Relaxed structures from a DFT study of acetylacetone (enol) adsorbed on AlN(0001), with NH2 on three in four of the top Al atoms and NH3 on the rest

They can include metastable forms and reference structures, such as a clean host or a free molecule. Learned potentials proposed many of the starting structures, and made any amorphous part.

A slab (Al48C5H44N60O2), relaxed in r2SCAN+rVV10 with the first 57 atoms held:
159
Lattice="10.7517 0 0 -5.3759 9.3113 0 0 0 33" pbc="T T F"
H 1.787 0.009 5
H -0.886 1.552 5
H 1.786 3.095 5
H 7.163 3.113 5
H 4.49 4.656 5
H 1.787 6.216 5
H 7.163 6.199 5
H -0.885 7.759 5
H 1.787 9.303 5
N 7.169 0.002 6.022
N 4.48 1.552 6.023
N 9.854 1.552 6.022
N 1.793 3.106 6.022
N 7.169 3.103 6.022
N -0.896 4.656 6.023
N 4.478 4.656 6.022
N -3.583 6.209 6.023
N 1.793 6.206 6.022
N -0.897 7.76 6.023
N 4.48 7.759 6.023
N -3.583 9.31 6.023
Al 3.621 0.063 6.587
Al 0.896 1.552 6.617
Al 6.199 1.552 6.587
Al 3.62 3.041 6.587
Al -1.755 3.167 6.587
Al 0.823 4.656 6.587
Al 6.272 4.656 6.617
Al -1.755 6.144 6.587
Al 3.62 6.271 6.587
Al 0.896 7.76 6.617
Al 6.199 7.759 6.587
Al 3.621 9.248 6.587
N 3.584 0 8.482
N 8.96 0 8.482
N 0.896 1.552 8.482
N 6.272 1.552 8.482
N -1.792 3.104 8.482
N 3.584 3.104 8.482
N 0.896 4.656 8.482
N 6.272 4.656 8.482
N -1.792 6.207 8.482
N 3.584 6.207 8.482
N -4.48 7.759 8.482
N 0.896 7.759 8.482
Al 1.792 0 9.07
Al 7.168 0 9.07
Al -0.896 1.552 9.07
Al 4.48 1.552 9.07
Al 1.792 3.104 9.07
Al 7.168 3.104 9.07
Al -0.896 4.656 9.07
Al 4.48 4.656 9.07
Al -3.584 6.207 9.07
Al 1.792 6.207 9.07
Al -0.896 7.759 9.07
Al 4.48 7.759 9.07
N 1.79 0.008 10.946
N 7.161 6.203 10.945
N -0.89 7.757 10.945
N -0.892 1.549 10.951
N 4.479 1.554 10.957
N 1.786 3.103 10.951
N 7.168 3.108 10.951
N -0.895 4.654 10.958
N 4.482 4.652 10.952
N 1.794 6.212 10.951
N 4.477 7.759 10.958
N 1.787 9.31 10.951
Al 8.953 0.004 11.567
Al 0.895 1.555 11.585
Al 6.276 1.556 11.565
Al 3.575 3.107 11.568
Al 8.96 3.096 11.565
Al 0.903 4.661 11.568
Al 6.27 4.654 11.582
Al -1.799 6.211 11.551
Al 3.585 6.199 11.567
Al -4.475 7.763 11.553
Al 0.897 7.759 11.581
Al -1.794 9.305 11.553
N 6.272 1.563 13.448
N -1.784 3.094 13.448
N -1.808 6.211 13.425
N -4.473 7.77 13.428
N -1.791 9.299 13.428
N 0.896 1.556 13.466
N 3.563 3.1 13.454
N 0.901 4.675 13.453
N 6.27 4.654 13.461
N 3.597 6.194 13.453
N 0.896 7.759 13.458
N 3.57 9.309 13.451
Al 4.472 1.545 13.97
Al -0.901 4.663 13.964
Al 4.487 7.76 13.97
Al 1.8 0.005 14.065
Al 7.151 0.006 14.084
Al 9.857 1.539 14.092
Al 1.768 3.114 14.096
Al 7.181 3.109 14.085
Al 4.486 4.632 14.084
Al 1.808 6.226 14.087
Al 7.157 6.215 14.062
Al -0.899 7.748 14.057
N 1.874 0.086 15.93
N 6.993 0.053 15.929
N 9.89 1.387 15.936
N 4.417 1.461 15.903
N 1.592 3.159 15.936
N 7.263 3.218 15.928
N 4.524 4.439 15.931
N -0.957 4.75 15.888
N 7.028 6.23 15.925
N 1.949 6.367 15.93
N -0.856 7.633 15.918
N 4.567 7.759 15.903
H 1.024 0.55 16.248
H 5.215 0.885 16.206
H 3.517 1.008 16.174
H -1.852 4.358 16.203
H 7.041 5.254 16.22
H -0.895 5.753 16.163
H 5.404 7.204 16.18
H -0.029 8.139 16.232
H 4.669 8.737 16.209
H 4.499 2.408 16.28
H -0.187 4.208 16.285
H 3.696 7.36 16.264
H 7.195 0.913 16.418
H 9.044 1.153 16.432
H 6.376 3.332 16.404
H 3.649 4.183 16.37
H 2.579 5.724 16.388
H -2.935 6.638 16.413
H -1.625 8.099 16.387
H -3.536 8.492 16.384
H 1.975 8.569 16.442
H -0.344 2.088 16.451
H 1.868 2.375 16.512
H 7.902 2.682 16.493
H 1.734 4.012 16.457
H 4.992 5.13 16.503
H 1.114 6.431 16.498
H 6.393 4.319 18.392
H 1.184 7.662 18.562
H -0.841 4.255 18.816
O 0.244 5.316 18.771
H -0.382 8.496 18.779
O -1.817 3.942 18.905
C -0.446 6.348 18.968
C -2.499 5.057 19.079
C -1.865 6.275 19.111
C 0.245 7.67 19.114
C 6.79 4.873 19.245
H 6.275 5.827 19.326
H -2.445 7.176 19.254
H 6.595 4.274 20.138
H 0.474 7.826 20.172

A slab (Al48C5H44N60O2), relaxed in r2SCAN+rVV10 with the first 57 atoms held:
159
Lattice="10.7517 0 0 -5.3759 9.3113 0 0 0 33" pbc="T T F"
H 1.787 0.009 5
H -0.886 1.552 5
H 1.786 3.095 5
H 7.163 3.113 5
H 4.49 4.656 5
H 1.787 6.216 5
H 7.163 6.199 5
H -0.885 7.759 5
H 1.787 9.303 5
N 7.169 0.002 6.022
N 4.48 1.552 6.023
N 9.854 1.552 6.022
N 1.793 3.106 6.022
N 7.169 3.103 6.022
N -0.896 4.656 6.023
N 4.478 4.656 6.022
N -3.583 6.209 6.023
N 1.793 6.206 6.022
N -0.897 7.76 6.023
N 4.48 7.759 6.023
N -3.583 9.31 6.023
Al 3.621 0.063 6.587
Al 0.896 1.552 6.617
Al 6.199 1.552 6.587
Al 3.62 3.041 6.587
Al -1.755 3.167 6.587
Al 0.823 4.656 6.587
Al 6.272 4.656 6.617
Al -1.755 6.144 6.587
Al 3.62 6.271 6.587
Al 0.896 7.76 6.617
Al 6.199 7.759 6.587
Al 3.621 9.248 6.587
N 3.584 0 8.482
N 8.96 0 8.482
N 0.896 1.552 8.482
N 6.272 1.552 8.482
N -1.792 3.104 8.482
N 3.584 3.104 8.482
N 0.896 4.656 8.482
N 6.272 4.656 8.482
N -1.792 6.207 8.482
N 3.584 6.207 8.482
N -4.48 7.759 8.482
N 0.896 7.759 8.482
Al 1.792 0 9.07
Al 7.168 0 9.07
Al -0.896 1.552 9.07
Al 4.48 1.552 9.07
Al 1.792 3.104 9.07
Al 7.168 3.104 9.07
Al -0.896 4.656 9.07
Al 4.48 4.656 9.07
Al -3.584 6.207 9.07
Al 1.792 6.207 9.07
Al -0.896 7.759 9.07
Al 4.48 7.759 9.07
N 1.791 0.006 10.945
N 7.163 6.202 10.947
N -0.889 7.756 10.945
N -0.892 1.549 10.951
N 4.481 1.554 10.958
N 1.787 3.103 10.951
N 7.169 3.11 10.951
N -0.895 4.654 10.958
N 4.484 4.652 10.951
N 1.795 6.213 10.951
N 4.479 7.758 10.958
N 1.788 9.309 10.951
Al 8.954 0.003 11.566
Al 0.896 1.553 11.581
Al 6.28 1.556 11.564
Al 3.576 3.108 11.565
Al 8.96 3.096 11.568
Al 0.902 4.662 11.566
Al 6.271 4.654 11.585
Al -1.798 6.211 11.554
Al 3.586 6.199 11.568
Al -4.473 7.761 11.553
Al 0.898 7.76 11.583
Al -1.792 9.303 11.551
N 6.277 1.565 13.447
N 3.564 3.101 13.45
N -1.804 6.211 13.43
N -4.469 7.767 13.429
N -1.788 9.296 13.425
N 3.574 9.307 13.449
N 0.897 1.553 13.459
N -1.782 3.094 13.452
N 0.901 4.676 13.451
N 6.269 4.655 13.465
N 3.598 6.193 13.453
N 0.899 7.76 13.462
Al 4.476 1.545 13.957
Al -0.899 4.663 13.971
Al 4.49 7.757 13.971
Al 1.804 0.004 14.059
Al 7.157 0.01 14.087
Al 9.86 1.536 14.087
Al 1.768 3.111 14.082
Al 7.179 3.113 14.094
Al 4.484 4.631 14.092
Al 1.81 6.225 14.083
Al 7.16 6.213 14.066
Al -0.896 7.748 14.065
N 7.019 0.039 15.928
N 1.879 0.101 15.922
N 9.898 1.371 15.933
N 4.429 1.468 15.879
N 1.576 3.155 15.926
N 7.299 3.219 15.936
N 4.533 4.453 15.934
N -0.939 4.736 15.903
N 7.05 6.234 15.93
N 1.952 6.358 15.929
N -0.846 7.638 15.931
N 4.583 7.75 15.904
H 1.016 0.553 16.224
H 5.218 0.892 16.196
H 3.531 1.022 16.161
H -1.836 4.334 16.21
H 7.08 5.265 16.247
H -0.878 5.737 16.183
H 5.422 7.194 16.177
H -0.011 8.149 16.221
H 4.685 8.726 16.212
H 4.522 2.414 16.258
H -0.156 4.184 16.267
H 3.717 7.349 16.274
H 9.042 1.121 16.408
H -0.361 2.091 16.448
H 7.931 2.611 16.434
H 1.826 4.013 16.399
H 2.6 5.729 16.383
H -2.907 6.663 16.39
H -1.599 8.121 16.409
H -3.515 8.514 16.392
H 1.972 8.533 16.427
H 7.149 0.87 16.485
H 1.933 2.382 16.472
H 6.442 3.306 16.467
H 3.712 4.174 16.45
H 5.081 5.082 16.506
H 1.116 6.437 16.493
H 1.2 1.511 18.438
H 0.828 7.808 18.561
O 5.933 1.631 18.745
H 4.612 2.398 18.737
O 3.591 2.461 18.819
H 2.12 8.99 18.912
C 5.515 0.476 19.002
C 3.205 1.224 19.068
C 4.121 0.204 19.156
C 1.117 8.663 19.176
H 1.473 0.005 19.343
C 1.744 1.055 19.267
H -1.592 8.508 19.355
H 1.441 1.575 20.18
H 1.109 8.33 20.218

A slab (Al48C5H44N60O2), relaxed in r2SCAN+rVV10 with the first 57 atoms held:
159
Lattice="10.7517 0 0 -5.3759 9.3113 0 0 0 33" pbc="T T F"
H 1.787 0.009 5
H -0.886 1.552 5
H 1.786 3.095 5
H 7.163 3.113 5
H 4.49 4.656 5
H 1.787 6.216 5
H 7.163 6.199 5
H -0.885 7.759 5
H 1.787 9.303 5
N 7.169 0.002 6.022
N 4.48 1.552 6.023
N 9.854 1.552 6.022
N 1.793 3.106 6.022
N 7.169 3.103 6.022
N -0.896 4.656 6.023
N 4.478 4.656 6.022
N -3.583 6.209 6.023
N 1.793 6.206 6.022
N -0.897 7.76 6.023
N 4.48 7.759 6.023
N -3.583 9.31 6.023
Al 3.621 0.063 6.587
Al 0.896 1.552 6.617
Al 6.199 1.552 6.587
Al 3.62 3.041 6.587
Al -1.755 3.167 6.587
Al 0.823 4.656 6.587
Al 6.272 4.656 6.617
Al -1.755 6.144 6.587
Al 3.62 6.271 6.587
Al 0.896 7.76 6.617
Al 6.199 7.759 6.587
Al 3.621 9.248 6.587
N 3.584 0 8.482
N 8.96 0 8.482
N 0.896 1.552 8.482
N 6.272 1.552 8.482
N -1.792 3.104 8.482
N 3.584 3.104 8.482
N 0.896 4.656 8.482
N 6.272 4.656 8.482
N -1.792 6.207 8.482
N 3.584 6.207 8.482
N -4.48 7.759 8.482
N 0.896 7.759 8.482
Al 1.792 0 9.07
Al 7.168 0 9.07
Al -0.896 1.552 9.07
Al 4.48 1.552 9.07
Al 1.792 3.104 9.07
Al 7.168 3.104 9.07
Al -0.896 4.656 9.07
Al 4.48 4.656 9.07
Al -3.584 6.207 9.07
Al 1.792 6.207 9.07
Al -0.896 7.759 9.07
Al 4.48 7.759 9.07
N 1.791 0.007 10.946
N 7.162 6.203 10.946
N -0.889 7.758 10.947
N -0.892 1.549 10.95
N 4.48 1.554 10.958
N 1.788 3.104 10.951
N 7.168 3.109 10.95
N -0.894 4.655 10.958
N 4.484 4.652 10.952
N 1.794 6.213 10.952
N 4.479 7.759 10.957
N 1.787 9.31 10.95
Al 8.953 0.003 11.563
Al 0.896 1.554 11.581
Al 6.278 1.556 11.566
Al 3.577 3.108 11.567
Al 8.959 3.097 11.563
Al 0.903 4.662 11.566
Al 6.271 4.655 11.585
Al -1.799 6.213 11.554
Al 3.586 6.2 11.567
Al -4.473 7.763 11.555
Al 0.898 7.76 11.583
Al -1.792 9.305 11.554
N 6.276 1.564 13.449
N -1.785 3.095 13.444
N -1.805 6.213 13.429
N -4.47 7.771 13.43
N -1.788 9.3 13.43
N 3.57 9.307 13.445
N 0.898 1.555 13.459
N 3.567 3.101 13.453
N 0.902 4.675 13.452
N 6.271 4.656 13.465
N 3.597 6.195 13.453
N 0.898 7.76 13.463
Al 4.478 1.546 13.97
Al -0.9 4.662 13.962
Al 4.488 7.761 13.97
Al 1.803 0.007 14.065
Al 7.156 0.008 14.091
Al 9.855 1.537 14.077
Al 1.77 3.111 14.083
Al 7.181 3.112 14.092
Al 4.486 4.635 14.086
Al 1.809 6.225 14.086
Al 7.159 6.215 14.07
Al -0.896 7.749 14.062
N 1.877 0.105 15.93
N 7.006 0.05 15.936
N 9.917 1.397 15.917
N 4.439 1.478 15.903
N 1.591 3.162 15.928
N 7.276 3.226 15.932
N 4.521 4.454 15.931
N -0.961 4.748 15.889
N 7.029 6.246 15.929
N 1.938 6.359 15.931
N -0.855 7.651 15.929
N 4.569 7.773 15.902
H 1.015 0.563 16.227
H 5.239 0.906 16.21
H 3.542 1.031 16.186
H -1.866 4.359 16.19
H -0.9 5.751 16.159
H 5.408 7.221 16.182
H -0.033 8.178 16.229
H 4.663 8.757 16.197
H 4.528 2.431 16.266
H -0.197 4.2 16.289
H 7.043 5.285 16.267
H 3.702 7.374 16.269
H 7.224 0.892 16.448
H -0.274 2.111 16.37
H 6.404 3.376 16.425
H 1.762 4.036 16.404
H 3.659 4.192 16.388
H 2.579 5.744 16.411
H -2.95 6.677 16.423
H -1.627 8.133 16.375
H -3.536 8.516 16.395
H 1.972 8.556 16.445
H 9.088 1.228 16.465
H 1.923 2.398 16.501
H 7.887 2.659 16.498
H 5.019 5.116 16.511
H 1.109 6.484 16.497
H -0.594 6.737 18.288
H 0.88 1.244 18.597
O 8.652 2.304 18.781
H 8.246 3.788 18.778
H 10.146 0.296 18.86
O -2.295 4.785 18.865
C -0.874 2.407 19.036
C -1.002 4.833 19.109
C -0.04 1.168 19.18
C -0.255 3.683 19.206
C -0.45 6.203 19.235
H 0.804 3.749 19.41
H 0.609 6.189 19.485
H -1 6.756 19.999
H 0.249 1.047 20.228

A slab (Al48C5H44N60O2), relaxed in r2SCAN+rVV10 with the first 57 atoms held:
159
Lattice="10.7517 0 0 -5.3759 9.3113 0 0 0 33" pbc="T T F"
H 1.787 0.009 5
H -0.886 1.552 5
H 1.786 3.095 5
H 7.163 3.113 5
H 4.49 4.656 5
H 1.787 6.216 5
H 7.163 6.199 5
H -0.885 7.759 5
H 1.787 9.303 5
N 7.169 0.002 6.022
N 4.48 1.552 6.023
N 9.854 1.552 6.022
N 1.793 3.106 6.022
N 7.169 3.103 6.022
N -0.896 4.656 6.023
N 4.478 4.656 6.022
N -3.583 6.209 6.023
N 1.793 6.206 6.022
N -0.897 7.76 6.023
N 4.48 7.759 6.023
N -3.583 9.31 6.023
Al 3.621 0.063 6.587
Al 0.896 1.552 6.617
Al 6.199 1.552 6.587
Al 3.62 3.041 6.587
Al -1.755 3.167 6.587
Al 0.823 4.656 6.587
Al 6.272 4.656 6.617
Al -1.755 6.144 6.587
Al 3.62 6.271 6.587
Al 0.896 7.76 6.617
Al 6.199 7.759 6.587
Al 3.621 9.248 6.587
N 3.584 0 8.482
N 8.96 0 8.482
N 0.896 1.552 8.482
N 6.272 1.552 8.482
N -1.792 3.104 8.482
N 3.584 3.104 8.482
N 0.896 4.656 8.482
N 6.272 4.656 8.482
N -1.792 6.207 8.482
N 3.584 6.207 8.482
N -4.48 7.759 8.482
N 0.896 7.759 8.482
Al 1.792 0 9.07
Al 7.168 0 9.07
Al -0.896 1.552 9.07
Al 4.48 1.552 9.07
Al 1.792 3.104 9.07
Al 7.168 3.104 9.07
Al -0.896 4.656 9.07
Al 4.48 4.656 9.07
Al -3.584 6.207 9.07
Al 1.792 6.207 9.07
Al -0.896 7.759 9.07
Al 4.48 7.759 9.07
N 1.791 0.006 10.945
N 7.161 6.203 10.945
N -0.889 7.757 10.945
N -0.893 1.548 10.951
N 4.481 1.554 10.958
N 1.787 3.103 10.95
N 7.168 3.108 10.952
N -0.895 4.654 10.957
N 4.483 4.652 10.951
N 1.794 6.214 10.95
N 4.477 7.759 10.958
N 1.787 9.31 10.953
Al 8.953 0.003 11.569
Al 0.895 1.553 11.58
Al 6.278 1.556 11.569
Al 3.576 3.107 11.566
Al 8.96 3.096 11.566
Al 0.904 4.662 11.563
Al 6.27 4.654 11.583
Al -1.799 6.212 11.551
Al 3.585 6.199 11.569
Al -4.475 7.762 11.552
Al 0.898 7.759 11.583
Al -1.792 9.305 11.552
N 0.902 4.676 13.445
N -1.806 6.213 13.425
N -4.472 7.768 13.427
N -1.789 9.299 13.427
N 0.896 1.553 13.457
N 6.275 1.565 13.456
N -1.783 3.094 13.45
N 3.565 3.099 13.45
N 6.27 4.654 13.463
N 3.596 6.192 13.454
N 0.896 7.759 13.463
N 3.572 9.308 13.454
Al 4.473 1.545 13.971
Al -0.898 4.665 13.959
Al 4.488 7.757 13.971
Al 1.801 0.004 14.057
Al 7.154 0.004 14.095
Al 9.86 1.539 14.088
Al 1.767 3.112 14.079
Al 7.18 3.114 14.092
Al 4.484 4.63 14.089
Al 1.807 6.225 14.09
Al 7.158 6.213 14.062
Al -0.897 7.75 14.063
N 7.003 0.047 15.938
N 1.862 0.089 15.923
N 9.887 1.378 15.935
N 4.419 1.462 15.904
N 1.576 3.164 15.915
N 7.305 3.221 15.94
N 4.537 4.436 15.931
N -0.934 4.749 15.884
N 7.045 6.236 15.925
N 1.958 6.352 15.928
N -0.88 7.638 15.926
N 4.576 7.747 15.905
H 1.001 0.559 16.206
H 5.205 0.872 16.209
H 3.516 1.025 16.182
H -1.83 4.352 16.196
H 7.068 5.266 16.24
H -0.871 5.753 16.159
H 5.408 7.185 16.181
H 4.685 8.72 16.218
H 4.517 2.409 16.28
H -0.156 4.194 16.253
H 3.701 7.355 16.267
H -0.038 8.098 16.264
H 9.04 1.082 16.4
H 7.958 2.621 16.421
H 1.78 4.028 16.397
H 3.688 4.173 16.413
H 2.632 5.741 16.368
H -2.9 6.655 16.375
H -1.633 8.152 16.371
H -3.573 8.492 16.371
H 7.168 0.899 16.452
H -0.395 2.092 16.478
H 1.887 2.396 16.494
H 6.443 3.302 16.464
H 5.055 5.084 16.509
H 1.947 8.556 16.466
H 1.169 6.437 16.556
H 1.458 0.773 18.428
H -1.475 6.474 18.409
H -2.449 4.995 18.671
O 0.771 5.4 18.884
H 1.731 4.261 19.001
C -0.322 4.787 18.996
C -1.595 5.578 19.018
O 1.977 3.261 19.091
C -0.361 3.367 19.122
C 0.814 2.651 19.158
H -1.308 2.85 19.19
H -0.098 0.721 19.291
C 0.891 1.174 19.273
H -1.793 5.891 20.047
H 1.434 0.905 20.182

A slab (Al48C5H44N60O2), relaxed in r2SCAN+rVV10 with the first 57 atoms held:
159
Lattice="10.7517 0 0 -5.3759 9.3113 0 0 0 33" pbc="T T F"
H 1.787 0.009 5
H -0.886 1.552 5
H 1.786 3.095 5
H 7.163 3.113 5
H 4.49 4.656 5
H 1.787 6.216 5
H 7.163 6.199 5
H -0.885 7.759 5
H 1.787 9.303 5
N 7.169 0.002 6.022
N 4.48 1.552 6.023
N 9.854 1.552 6.022
N 1.793 3.106 6.022
N 7.169 3.103 6.022
N -0.896 4.656 6.023
N 4.478 4.656 6.022
N -3.583 6.209 6.023
N 1.793 6.206 6.022
N -0.897 7.76 6.023
N 4.48 7.759 6.023
N -3.583 9.31 6.023
Al 3.621 0.063 6.587
Al 0.896 1.552 6.617
Al 6.199 1.552 6.587
Al 3.62 3.041 6.587
Al -1.755 3.167 6.587
Al 0.823 4.656 6.587
Al 6.272 4.656 6.617
Al -1.755 6.144 6.587
Al 3.62 6.271 6.587
Al 0.896 7.76 6.617
Al 6.199 7.759 6.587
Al 3.621 9.248 6.587
N 3.584 0 8.482
N 8.96 0 8.482
N 0.896 1.552 8.482
N 6.272 1.552 8.482
N -1.792 3.104 8.482
N 3.584 3.104 8.482
N 0.896 4.656 8.482
N 6.272 4.656 8.482
N -1.792 6.207 8.482
N 3.584 6.207 8.482
N -4.48 7.759 8.482
N 0.896 7.759 8.482
Al 1.792 0 9.07
Al 7.168 0 9.07
Al -0.896 1.552 9.07
Al 4.48 1.552 9.07
Al 1.792 3.104 9.07
Al 7.168 3.104 9.07
Al -0.896 4.656 9.07
Al 4.48 4.656 9.07
Al -3.584 6.207 9.07
Al 1.792 6.207 9.07
Al -0.896 7.759 9.07
Al 4.48 7.759 9.07
N 1.791 0.007 10.947
N 7.166 6.199 10.947
N -0.892 7.76 10.944
N -0.891 1.553 10.951
N 4.478 1.555 10.959
N 1.791 3.102 10.953
N 7.161 3.106 10.951
N -0.896 4.654 10.955
N 4.484 4.655 10.951
N 1.792 6.209 10.95
N 4.482 7.758 10.953
N 1.791 9.309 10.954
Al 8.965 0.002 11.554
Al 0.898 1.555 11.584
Al 6.272 1.555 11.563
Al 3.58 3.112 11.578
Al 8.952 3.1 11.563
Al 0.899 4.655 11.566
Al 6.268 4.654 11.591
Al -1.794 6.212 11.557
Al 3.586 6.201 11.566
Al -4.47 7.758 11.552
Al 0.893 7.755 11.569
Al -1.794 9.307 11.563
N 8.946 3.1 13.442
N 0.891 4.664 13.449
N -1.788 6.218 13.433
N 3.589 6.208 13.446
N -4.465 7.757 13.425
N 0.897 7.759 13.448
N -1.793 9.303 13.439
N 3.59 9.31 13.44
N 6.274 1.542 13.454
N 0.895 1.555 13.464
N 3.577 3.11 13.463
N 6.267 4.654 13.472
Al 4.476 1.55 14.008
Al -0.908 4.657 13.98
Al 4.5 7.753 13.974
Al 1.794 9.307 14.002
Al 1.791 0.001 14.063
Al -0.895 1.56 14.071
Al 1.778 3.112 14.099
Al 7.16 3.102 14.106
Al 4.475 4.651 14.121
Al -3.577 6.204 14.064
Al 1.797 6.21 14.065
Al -0.89 7.763 14.076
N 1.853 0.057 15.914
N 4.33 1.519 15.903
N 9.829 1.502 15.935
N 1.613 3.168 15.938
N -0.961 4.657 15.917
N 4.473 4.745 15.948
N -3.612 6.262 15.922
N 1.943 6.336 15.912
N -0.824 7.694 15.929
N 4.668 7.782 15.916
N 2.029 9.17 15.915
N 7.159 3.16 15.955
H 3.471 0.961 16.111
H 5.565 7.294 16.14
H 2.082 8.13 16.073
H 8.32 0.253 16.16
H -1.837 4.196 16.22
H -0.949 5.633 16.248
H 2.746 5.778 16.215
H 4.716 8.757 16.242
H -0.102 1.999 16.279
H 4.152 2.43 16.326
H 6.284 3.586 16.264
H -0.145 4.128 16.26
H 7.128 5.337 16.341
H -2.783 6.698 16.316
H 1.107 0.562 16.373
H 9.064 2.022 16.354
H 2 3.982 16.398
H 5.18 5.3 16.41
H 3.914 7.295 16.395
H 0.077 7.814 16.368
H -3.475 8.485 16.406
H 7.207 2.333 16.538
H 1.963 2.387 16.478
H 1.171 6.127 16.531
H -1.455 8.277 16.465
H 5.063 1.178 16.55
H 6.769 0.215 16.661
H 4.051 4.175 16.671
O 5.978 0.905 17.962
O 3.81 2.956 18.223
H 0.656 7.687 18.694
C 5.257 0.369 18.865
C 3.391 2.084 19.013
H 1.307 2.562 18.964
C 4.029 0.85 19.328
C 0.429 8.412 19.481
C 2.077 2.374 19.718
H 1.375 8.643 19.976
H 3.537 0.244 20.079
H -0.247 7.955 20.202
H 2.184 3.295 20.295
H 1.747 1.573 20.377
